Relaxed structures from a DFT study of interstitial H near the interface of amorphous HfO2 on amorphous InGaZnO4

They can include metastable forms and reference structures, such as a clean host or a free molecule. Learned potentials proposed many of the starting structures, and made any amorphous part.

A periodic cell (Ga20HHf40In20O160Zn20, charge -1), relaxed in r2SCAN:
261
Lattice="11 0 0 0 11 0 0 0 26.3517" pbc="T T T"
O 7.868 1.028 0.051
O 6.082 8.364 0.07
In 1.736 9.304 0.233
O 5.164 0.066 0.441
O 4.396 5.685 0.404
O 3.47 8.276 0.634
Ga 0.868 4.346 0.711
In 9.511 2.193 0.899
Zn 5.25 2.002 1.005
O 10.376 5.587 0.952
O 0.259 7.955 1.097
O 7.616 9.758 1.523
Zn 7.035 7.557 1.633
O 7.206 5.48 1.694
In 4.844 9.587 1.843
O 0.753 10.295 1.828
In 1.88 1.034 1.928
In 9.708 9.582 1.86
Zn 7.316 0.625 2.046
O 0.78 2.853 1.987
O 1.887 5.363 1.951
In 3.653 6.61 2.147
O 3.666 2.149 2.195
O 6.668 2.517 2.286
O 8.866 7.494 2.301
Ga 0.687 6.758 2.448
Ga 8.958 5.518 2.456
O 9.294 0.799 2.588
O 9.237 3.624 2.686
O 5.37 7.732 2.732
Zn 6.134 4.284 2.824
Zn 2.937 3.776 2.873
O 3.186 10.444 2.853
O 2.023 7.845 3.081
O 5.898 0.017 3.299
O 4.462 4.933 3.436
Ga 1.579 9.595 3.612
Zn 4.21 0.93 3.728
O 10.581 5.936 3.673
In 0.125 3.837 3.808
Zn 8.04 2.492 3.867
O 10.418 9.308 3.931
O 1.198 0.609 4.108
O 8.028 5.822 4.346
In 9.182 7.632 4.525
In 10.137 0.401 4.592
O 2.029 3.957 4.6
In 5.521 7.625 4.834
H 4.966 9.414 4.79
Ga 6.658 10.335 4.827
O 6.679 3.34 5.047
O 7.4 8.667 4.983
O 3.512 6.871 5.071
O 8.085 0.707 5.177
O 10.214 2.63 5.212
O 3.734 1.669 5.425
In 3.682 4.866 5.505
O 1.977 9.415 5.515
Ga 7.311 4.924 5.751
In 1.981 0.623 6.102
Zn 5.389 2.207 6.094
O 5.752 5.862 6.115
Ga 2.906 8.03 6.31
O 5.987 0.083 6.412
O 9.912 7.541 6.505
O 10.89 10.794 6.514
Zn 0.322 8.857 6.793
Ga 10.622 3.062 6.949
O 4.618 8.429 7.022
Ga 7.697 0.973 7.05
O 8.305 4.934 7.344
O 3.373 4.566 7.55
O 0.068 4.77 7.452
Ga 4.838 10.167 7.529
O 0.983 1.94 7.639
Ga 9.752 6.105 7.589
O 1.728 7.462 7.579
O 6.437 2.267 7.715
O 3.103 10.772 7.749
O 9.162 2.188 7.754
Zn 5.602 6.901 7.752
Zn 1.752 5.589 8.093
O 8.42 10.63 8.106
In 10.353 0.436 8.467
O 7.217 7.258 8.735
In 7.782 3.495 8.883
O 0.553 9.599 8.87
O 5.712 10.43 9.115
Zn 2.006 2.254 9.197
Ga 4.201 4.535 9.282
O 4.524 6.435 9.295
O 10.228 6.685 9.338
In 7.538 9.196 9.268
Ga 2.346 10.007 9.281
Zn 5.497 1.42 9.45
O 3.911 2.683 9.561
O 6.096 4.477 10.016
O 3.611 8.918 10.034
O 2.396 5.386 10.11
Ga 10.879 8.339 10.059
O 2.155 0.471 10.335
O 7.177 1.983 10.268
O 10.071 0.967 10.445
Ga 3.139 7.145 10.53
O 9.007 3.98 10.564
In 6.32 6.598 10.588
O 9.257 9.044 10.612
Ga 9.616 5.699 10.781
O 1.321 2.76 10.973
O 1.366 7.893 11.071
O 6.478 8.777 11.113
Ga 4.916 9.871 11.094
O 5.077 0.703 11.348
In 8.269 0.647 11.355
Zn 0.632 0.608 11.578
In 3.389 1.842 11.599
Ga 1.696 4.417 11.645
O 8.173 6.427 11.646
Zn 6.757 3.345 11.692
O 10.986 5.213 11.908
O 4.524 6.755 11.901
O 3.487 3.921 12.149
In 9.857 3.217 12.414
In 8.564 8.445 12.555
O 0.268 9.945 12.572
O 4.228 9.437 12.78
O 7.917 2.167 12.886
Ga 4.454 5.229 12.895
Ga 1.04 8.317 12.958
O 8.059 10.503 13.028
O 6.179 4.529 13.141
O 10.763 1.556 13.211
O 2.633 1.012 13.344
O 1.997 6.684 13.444
O 10.374 7.479 13.37
Zn 5.502 8.251 13.468
O 1.172 3.917 13.594
Zn 7.759 5.785 13.714
O 7.199 7.619 13.85
O 9.382 4.582 13.979
Zn 10.258 10.714 13.956
Hf 0.206 5.715 14.129
Zn 3.271 10.314 14.157
Hf 1.413 2.122 14.467
Hf 7.411 0.964 14.618
O 4.246 5.505 14.725
O 1.838 8.849 14.735
O 5.643 2.249 15.052
Hf 2.975 7.127 15.264
O 4.694 8.207 15.31
Hf 5.666 4.226 15.391
O 8.958 10.873 15.39
O 0.662 0.311 15.521
O 8.415 2.346 15.722
O 7.338 5.194 15.674
O 6.082 10.822 15.714
O 2.867 2.615 15.845
O 1.633 5.648 15.828
O 0.072 2.789 15.929
O 10.185 6.005 15.914
O 3.345 10.724 16.061
Hf 9.186 4.253 16.193
Hf 4.514 1.259 16.514
Hf 9.992 1.147 16.575
Hf 1.296 9.726 16.71
Hf 5.827 9.028 16.762
O 7.508 8.046 16.915
O 2.393 7.843 17.133
O 10.796 8.249 17.126
O 5.37 4.248 17.322
Hf 1.758 3.345 17.48
Hf 0.593 6.403 17.451
O 10.879 4.33 17.652
O 10.47 10.592 17.819
O 5.082 7.385 17.893
O 5.838 1.448 18.025
O 8.301 4.598 17.957
Hf 6.74 6.09 18.138
Hf 9.03 8.743 18.131
O 9.323 1.97 18.304
O 3.459 2.266 18.259
O 2.241 10.25 18.344
O 5.096 9.898 18.517
O 1.015 1.965 18.646
O 2.107 5.135 18.553
O 7.951 10.392 18.554
Hf 3.535 8.48 19.006
Hf 5.208 3.195 19.146
O 8.112 7.164 19.183
Hf 9.823 3.768 19.306
O 10.579 6.112 19.317
Hf 9.659 0.407 19.643
Hf 6.301 0.23 19.746
Hf 2.548 0.825 19.674
O 5.832 5.269 19.68
O 1.651 7.756 19.679
O 9.969 8.925 19.965
O 6.835 2.475 20.148
O 4.547 1.252 20.359
Hf 1.381 5.755 20.383
O 8.624 4.758 20.54
O 0.505 0.154 20.603
O 4.253 7.568 20.643
O 2.989 9.906 20.605
O 0.422 4.017 20.715
O 9.678 2.192 20.771
O 4.151 3.813 20.778
O 8.101 0.157 20.92
Hf 9.255 6.67 20.909
Hf 0.782 9.107 21.042
O 2.259 1.981 21.368
O 5.98 9.901 21.43
Hf 4.666 5.697 21.587
Hf 7.526 3.502 21.73
O 0.156 7.006 21.747
O 7.897 7.809 21.836
Hf 0.374 2.216 21.876
O 2.542 5.92 21.991
Hf 4.177 9.208 22.247
Hf 4.111 2.312 22.313
O 6.516 5.176 22.261
Hf 7.905 9.759 22.391
O 2.074 8.669 22.595
O 10.077 9.534 22.554
O 4.026 0.205 22.82
O 6.143 2.389 22.851
O 8.967 5.637 22.859
O 5.1 7.361 23.072
O 4.151 4.27 23.203
O 8.674 2.888 23.278
O 0.602 0.794 23.442
O 0.382 3.379 23.513
Hf 7.252 6.7 23.539
Hf 1.516 6.954 23.473
O 8.515 0.077 24.007
O 7.273 8.726 24.099
O 3.234 2.091 24.262
Hf 9.679 4.398 24.354
Hf 10.394 10.393 24.379
O 6.12 0.267 24.544
O 3.972 9.248 24.479
Hf 7.257 1.988 24.6
O 0.086 5.996 24.627
O 2.954 6.336 24.69
Hf 4.118 0.226 24.858
O 5.899 5.797 24.858
O 0.606 8.597 24.879
Hf 1.193 2.042 25.005
Hf 4.023 4.319 25.177
O 8.477 6.293 25.266
Hf 4.599 7.403 25.3
O 8.232 3.576 25.642
O 5.542 2.97 25.672
Hf 7.269 9.991 25.781
O 10.772 0.797 25.903
O 10.74 3.337 25.924
Hf 10.145 7.232 25.916
O 9.3 9.219 25.909
O 2.256 3.679 25.988
O 2.371 0.376 26.093
Zn 6.981 4.952 26.231

A periodic cell (Ga20HHf40In20O160Zn20, charge -1), relaxed in r2SCAN:
261
Lattice="11 0 0 0 11 0 0 0 26.3517" pbc="T T T"
O 7.855 1.059 0.047
O 6.055 8.389 0.102
O 5.166 0.117 0.419
O 4.43 5.647 0.368
In 1.698 9.344 0.36
O 3.444 8.26 0.577
Ga 0.848 4.389 0.729
In 9.512 2.204 0.859
O 10.325 5.596 0.904
Zn 5.185 2.052 0.957
O 0.22 7.97 1.209
O 7.595 9.82 1.51
Zn 6.931 7.439 1.592
O 7.142 5.42 1.674
In 4.908 9.555 1.739
O 0.525 10.461 1.692
In 1.829 1.014 1.948
In 9.651 9.543 1.889
Zn 7.247 0.655 2.028
O 0.796 2.893 2.033
O 1.833 5.425 1.992
In 3.658 6.572 2.038
O 3.611 2.181 2.161
O 8.741 7.479 2.275
O 6.529 2.47 2.352
Ga 8.944 5.55 2.351
O 9.228 3.701 2.634
Ga 0.742 6.878 2.598
O 3.23 10.492 2.637
O 9.198 0.997 2.665
O 5.298 7.723 2.771
Zn 2.861 3.776 2.89
Zn 6.103 4.276 2.901
O 2.172 7.898 3.099
O 5.864 10.881 3.352
O 4.396 4.946 3.47
Zn 4.297 1.012 3.623
O 10.548 6.034 3.687
Zn 8.096 2.504 3.796
In 0.064 3.947 3.791
O 9.915 9.391 4.026
Ga 2.354 9.506 4.016
O 1.388 0.37 4.194
O 7.992 5.768 4.33
In 10.219 0.434 4.501
In 8.91 7.63 4.522
O 1.946 3.868 4.637
H 3.984 9.305 4.655
Ga 6.838 10.383 4.811
In 5.155 7.621 4.862
O 6.714 3.324 5
O 7.042 8.597 5.047
O 8.143 0.691 5.225
O 10.23 2.629 5.158
O 3.766 1.828 5.319
O 3.25 6.717 5.338
In 3.639 4.711 5.543
Ga 7.241 4.926 5.742
O 1.731 9.086 5.78
Zn 5.45 2.179 6.045
In 1.987 0.935 6.138
O 5.662 5.832 6.095
O 5.918 0.08 6.283
O 10.898 0.033 6.497
O 9.774 7.593 6.499
Zn 10.956 9.092 6.556
Ga 2.754 7.85 6.653
Ga 10.545 3.099 6.903
O 4.568 8.414 6.962
Ga 7.708 0.972 7.059
O 8.229 4.937 7.338
O 10.962 4.828 7.364
Ga 4.8 10.178 7.434
O 3.359 4.413 7.593
Ga 9.627 6.159 7.601
O 3.078 10.849 7.633
O 0.989 2.121 7.657
O 6.438 2.232 7.697
Zn 5.611 6.883 7.732
O 9.143 2.216 7.762
Zn 1.666 5.259 8.133
O 8.45 10.607 8.057
O 1.971 7.229 8.177
In 10.343 0.493 8.496
O 7.214 7.262 8.709
O 0.505 9.607 8.742
In 7.741 3.493 8.897
O 5.709 10.432 8.982
In 7.492 9.218 9.24
Ga 2.289 10.098 9.17
Zn 1.984 2.332 9.26
Ga 4.207 4.506 9.336
O 4.515 6.423 9.285
O 10.155 6.69 9.325
Zn 5.481 1.368 9.449
O 3.923 2.65 9.601
Ga 2.833 7.188 9.921
O 3.54 8.969 9.897
O 6.093 4.471 10.015
Ga 10.816 8.373 9.975
O 2.398 5.274 10.098
O 2.09 0.511 10.263
O 7.158 1.953 10.269
O 10.072 1.01 10.463
O 8.964 3.984 10.587
In 6.315 6.616 10.589
O 9.225 9.103 10.582
Ga 9.613 5.697 10.8
O 1.332 2.768 11.048
O 1.292 7.874 10.958
O 6.442 8.817 11.059
Ga 4.82 9.787 11.096
O 5.028 0.611 11.296
In 8.266 0.619 11.357
Zn 0.641 0.613 11.596
In 3.41 1.83 11.609
O 8.184 6.458 11.641
Zn 6.828 3.349 11.703
Ga 1.747 4.433 11.718
O 10.992 5.186 11.9
O 4.809 6.734 12.044
O 3.545 3.907 12.166
In 9.892 3.203 12.414
O 0.309 9.928 12.55
In 8.592 8.447 12.557
O 4.162 9.353 12.764
O 7.958 2.138 12.882
Ga 4.553 5.194 12.904
Ga 1.087 8.283 12.878
O 8.092 10.49 13.037
O 10.787 1.543 13.23
O 6.262 4.449 13.21
O 2.645 0.987 13.333
O 10.407 7.478 13.336
O 2.013 6.66 13.395
Zn 5.487 8.124 13.409
O 1.199 3.923 13.612
Zn 7.77 5.811 13.744
O 7.252 7.653 13.882
O 9.398 4.58 13.981
Zn 10.313 10.682 13.963
Hf 0.207 5.725 14.125
Zn 3.28 10.28 14.145
Hf 1.445 2.116 14.467
Hf 7.45 0.947 14.623
O 4.264 5.453 14.739
O 1.845 8.817 14.719
O 5.671 2.22 15.066
Hf 2.997 7.106 15.225
O 4.722 8.172 15.281
Hf 5.701 4.201 15.398
O 9.001 10.862 15.391
O 0.698 0.298 15.517
O 8.449 2.34 15.722
O 7.358 5.208 15.713
O 6.12 10.806 15.717
O 2.9 2.589 15.844
O 1.645 5.653 15.807
O 0.114 2.776 15.933
O 10.199 6.011 15.913
O 3.38 10.691 16.042
Hf 9.21 4.251 16.196
Hf 4.546 1.228 16.517
Hf 10.029 1.139 16.577
Hf 5.852 9.001 16.724
Hf 1.335 9.709 16.694
O 7.542 8.044 16.91
O 2.431 7.831 17.112
O 10.828 8.247 17.125
O 5.404 4.239 17.333
Hf 0.625 6.401 17.442
Hf 1.79 3.337 17.474
O 10.91 4.329 17.641
O 10.5 10.588 17.824
O 5.114 7.375 17.881
O 5.873 1.444 18.025
O 8.337 4.586 17.965
Hf 6.773 6.08 18.117
Hf 9.06 8.743 18.126
O 9.355 1.969 18.301
O 3.487 2.252 18.254
O 2.276 10.251 18.328
O 2.137 5.131 18.542
O 5.127 9.894 18.488
O 1.041 1.968 18.646
O 7.988 10.394 18.562
Hf 3.57 8.479 18.978
Hf 5.238 3.193 19.14
O 8.142 7.16 19.172
Hf 9.861 3.771 19.303
O 10.615 6.108 19.312
Hf 9.683 0.411 19.641
Hf 6.328 0.228 19.731
Hf 2.571 0.825 19.668
O 5.869 5.27 19.676
O 1.682 7.756 19.663
O 9.996 8.9 19.969
O 6.864 2.481 20.149
O 4.574 1.253 20.356
Hf 1.415 5.754 20.373
O 8.662 4.766 20.532
O 0.529 0.149 20.594
O 4.281 7.578 20.621
O 3.007 9.906 20.594
O 0.457 4.02 20.716
O 9.708 2.195 20.769
O 4.165 3.821 20.756
O 8.123 0.158 20.923
Hf 9.285 6.686 20.893
Hf 0.817 9.106 21.024
O 2.282 1.987 21.361
O 5.996 9.91 21.426
Hf 4.699 5.709 21.561
Hf 7.559 3.523 21.719
O 0.187 7.015 21.744
O 7.93 7.825 21.837
Hf 0.399 2.222 21.88
O 2.568 5.943 21.984
Hf 4.199 9.222 22.226
Hf 4.136 2.325 22.294
O 6.544 5.193 22.255
Hf 7.922 9.77 22.396
O 2.084 8.691 22.603
O 10.085 9.548 22.565
O 4.019 0.23 22.813
O 6.167 2.411 22.846
O 9 5.641 22.843
O 5.097 7.365 23.044
O 4.171 4.285 23.167
O 8.707 2.902 23.268
O 0.644 0.798 23.433
O 0.403 3.393 23.515
Hf 7.293 6.708 23.534
Hf 1.532 6.969 23.462
O 8.522 0.079 24.021
O 7.242 8.739 24.101
O 3.28 2.148 24.282
Hf 9.693 4.435 24.363
O 4.026 9.262 24.444
Hf 10.431 10.396 24.382
O 6.122 0.299 24.529
Hf 7.298 1.99 24.567
O 0.118 6.018 24.633
O 2.978 6.323 24.676
Hf 4.11 0.235 24.845
O 5.936 5.843 24.842
O 0.63 8.618 24.938
Hf 1.193 2.07 25.004
Hf 3.981 4.314 25.129
O 8.52 6.334 25.231
Hf 4.612 7.415 25.229
O 8.245 3.591 25.629
O 5.576 3.059 25.683
O 10.714 0.88 25.826
Hf 7.289 10.022 25.763
O 10.757 3.373 25.933
Hf 10.167 7.249 25.93
O 9.295 9.224 25.904
O 2.244 3.713 26.008
O 2.352 0.393 26.064
Zn 6.838 4.816 26.231

A periodic cell (Ga20HHf40In20O160Zn20, charge +1), relaxed in HSE06:
261
Lattice="11 0 0 0 11 0 0 0 26.3517" pbc="T T T"
O 7.838 1.005 0.063
O 6.038 8.371 0.113
In 1.759 9.302 0.224
O 4.516 5.566 0.334
O 5.158 0.055 0.474
Ga 0.93 4.327 0.738
O 3.425 8.175 0.685
In 9.446 2.183 0.842
Zn 5.237 2 1.003
O 10.457 5.624 0.964
O 0.267 7.985 1.139
O 7.646 9.738 1.53
Zn 7.02 7.54 1.614
O 7.184 5.427 1.718
In 4.79 9.53 1.8
In 9.71 9.598 1.847
O 0.75 10.306 1.836
In 1.892 1.039 1.876
O 1.928 5.437 1.947
In 3.795 6.438 2.007
Zn 7.248 0.563 2.057
O 0.914 2.92 2.07
O 3.671 2.11 2.221
Ga 8.991 5.501 2.255
O 8.832 7.45 2.321
O 6.63 2.422 2.352
Ga 0.606 6.695 2.402
O 9.25 0.867 2.623
O 9.248 3.651 2.633
O 5.323 7.714 2.772
O 3.154 10.388 2.84
Zn 2.923 3.703 2.964
Zn 6.186 4.207 2.959
O 1.855 7.829 3.261
O 5.825 10.824 3.378
O 4.468 4.91 3.468
Ga 1.501 9.713 3.622
Zn 4.193 0.867 3.727
O 10.47 5.912 3.66
Zn 8.114 2.459 3.825
In 0.087 3.845 3.822
O 10.333 9.343 3.92
H 2.41 7.442 4
O 1.192 0.639 4.107
O 7.647 6.039 4.534
In 9.117 7.628 4.513
In 10.155 0.426 4.604
O 1.974 4.058 4.62
In 5.75 7.254 4.745
Ga 6.822 10.412 4.838
O 6.723 3.339 4.998
O 3.517 6.948 4.961
O 7.278 8.684 4.95
O 8.136 0.726 5.216
O 10.193 2.65 5.216
O 3.713 1.675 5.4
O 2.007 9.448 5.464
In 3.576 4.93 5.563
Ga 7.219 4.869 5.879
In 1.983 0.638 6.118
Zn 5.395 2.189 6.056
O 5.581 5.708 6.25
O 5.96 0.116 6.317
Ga 2.985 8.114 6.276
O 9.902 7.524 6.459
O 10.919 10.785 6.5
O 4.767 8.506 6.713
Zn 0.339 8.833 6.795
Ga 10.615 3.072 6.965
Ga 7.71 1.008 7.09
O 0.034 4.791 7.438
O 8.277 4.93 7.388
O 1.796 7.476 7.481
Ga 4.872 10.187 7.477
O 0.981 1.945 7.614
O 3.272 4.566 7.57
Ga 9.719 6.119 7.59
O 6.448 2.287 7.681
Zn 5.549 6.989 7.748
O 3.107 10.676 7.694
O 9.166 2.197 7.775
Zn 1.702 5.63 8.136
O 8.426 10.614 8.055
In 10.355 0.409 8.448
O 7.176 7.314 8.698
O 0.554 9.566 8.841
In 7.767 3.49 8.928
O 5.738 10.45 9.036
Zn 2.002 2.283 9.181
Ga 4.176 4.565 9.272
O 4.489 6.468 9.261
O 10.216 6.684 9.332
In 7.536 9.228 9.276
Ga 2.341 10.007 9.272
Zn 5.474 1.422 9.462
O 3.91 2.712 9.543
O 6.08 4.513 9.997
O 3.613 8.928 10.018
O 2.385 5.412 10.122
Ga 10.868 8.344 10.067
O 2.126 0.49 10.275
O 7.151 1.986 10.281
O 10.064 0.933 10.404
O 8.966 3.986 10.616
In 6.307 6.628 10.56
Ga 3.135 7.159 10.552
O 9.248 9.041 10.596
Ga 9.593 5.707 10.793
O 1.337 2.774 10.959
O 1.366 7.919 11.061
O 6.453 8.8 11.079
Ga 4.887 9.859 11.121
O 5.005 0.686 11.299
In 8.301 0.71 11.381
Zn 0.623 0.628 11.561
In 3.36 1.865 11.579
O 8.15 6.464 11.617
Zn 6.78 3.398 11.7
Ga 1.685 4.426 11.652
O 10.97 5.22 11.904
O 4.524 6.749 11.87
O 3.472 3.933 12.157
In 9.848 3.264 12.48
In 8.572 8.474 12.543
O 0.264 9.96 12.56
O 4.221 9.431 12.799
O 7.921 2.2 12.896
Ga 4.449 5.242 12.889
Ga 1.03 8.336 12.954
O 8.051 10.53 13.008
O 10.758 1.581 13.192
O 6.176 4.559 13.155
O 2.613 1.032 13.318
O 1.989 6.711 13.435
O 10.367 7.5 13.352
Zn 5.523 8.299 13.514
O 1.141 3.933 13.595
Zn 7.744 5.83 13.741
O 7.225 7.666 13.841
O 9.369 4.629 13.998
Zn 10.279 10.738 13.961
Hf 0.206 5.748 14.13
Zn 3.245 10.342 14.148
Hf 1.41 2.136 14.467
Hf 7.414 0.981 14.628
O 4.246 5.528 14.715
O 1.832 8.866 14.736
O 5.649 2.268 15.069
Hf 2.978 7.153 15.254
O 4.707 8.219 15.333
Hf 5.661 4.247 15.394
O 8.957 10.896 15.383
O 0.654 0.321 15.518
O 8.428 2.364 15.727
O 7.331 5.216 15.701
O 6.083 10.838 15.72
O 2.863 2.622 15.844
O 1.635 5.687 15.811
O 0.082 2.789 15.939
O 10.194 6.019 15.921
O 3.335 10.748 16.056
Hf 9.185 4.274 16.2
Hf 4.519 1.266 16.518
Hf 9.991 1.156 16.579
Hf 1.311 9.738 16.712
Hf 5.845 9.039 16.777
O 7.522 8.053 16.938
O 2.406 7.86 17.13
O 10.813 8.259 17.139
O 5.375 4.266 17.326
Hf 0.605 6.408 17.441
Hf 1.762 3.34 17.484
O 10.888 4.337 17.649
O 10.475 10.601 17.824
O 5.104 7.405 17.906
O 5.846 1.454 18.036
O 8.317 4.608 17.972
Hf 6.762 6.105 18.134
Hf 9.052 8.75 18.14
O 9.341 1.975 18.317
O 3.47 2.265 18.254
O 2.257 10.25 18.353
O 2.112 5.137 18.541
O 5.106 9.911 18.522
O 7.968 10.397 18.574
O 1.033 1.975 18.671
Hf 3.55 8.487 19
Hf 5.225 3.201 19.131
O 8.142 7.169 19.189
Hf 9.84 3.775 19.307
O 10.605 6.107 19.327
Hf 9.671 0.413 19.65
Hf 6.315 0.239 19.743
Hf 2.553 0.829 19.672
O 5.848 5.278 19.68
O 1.678 7.751 19.684
O 9.997 8.919 19.978
O 6.836 2.477 20.162
O 4.551 1.249 20.366
Hf 1.4 5.748 20.366
O 0.514 0.16 20.618
O 8.655 4.763 20.557
O 4.274 7.583 20.649
O 2.985 9.9 20.614
O 0.441 4.014 20.726
O 9.686 2.199 20.783
O 4.172 3.812 20.761
O 8.113 0.154 20.932
Hf 9.282 6.683 20.897
Hf 0.814 9.103 21.034
O 2.274 1.978 21.383
O 5.991 9.909 21.447
Hf 4.706 5.694 21.553
Hf 7.544 3.51 21.726
O 0.189 7.009 21.75
O 7.926 7.818 21.849
Hf 0.387 2.227 21.87
O 2.571 5.906 21.977
Hf 4.187 9.201 22.23
Hf 4.134 2.3 22.281
O 6.547 5.194 22.256
Hf 7.903 9.763 22.392
O 2.092 8.657 22.608
O 10.073 9.541 22.584
O 4.02 0.199 22.838
O 6.166 2.382 22.865
O 9.008 5.647 22.873
O 5.095 7.373 23.076
O 4.181 4.254 23.16
O 8.674 2.925 23.305
Hf 1.56 6.924 23.435
O 0.608 0.805 23.46
O 0.38 3.373 23.54
Hf 7.317 6.695 23.538
O 8.506 0.091 24.024
O 7.282 8.719 24.126
O 3.268 2.118 24.289
Hf 9.688 4.425 24.381
Hf 10.397 10.411 24.37
O 3.972 9.237 24.517
O 6.114 0.265 24.567
Hf 7.277 1.974 24.584
O 0.137 6.008 24.629
O 2.992 6.291 24.699
O 5.976 5.825 24.828
Hf 4.121 0.218 24.851
O 0.625 8.629 24.901
Hf 1.179 2.063 25
Hf 4.001 4.257 25.106
Hf 4.635 7.376 25.222
O 8.564 6.293 25.279
O 5.577 3.001 25.698
O 8.25 3.556 25.685
Hf 7.268 9.987 25.781
O 10.765 0.835 25.921
Hf 10.199 7.277 25.878
O 9.319 9.234 25.919
O 10.759 3.36 25.98
O 2.273 3.655 26.004
O 2.371 0.356 26.109
Zn 6.828 4.814 26.262
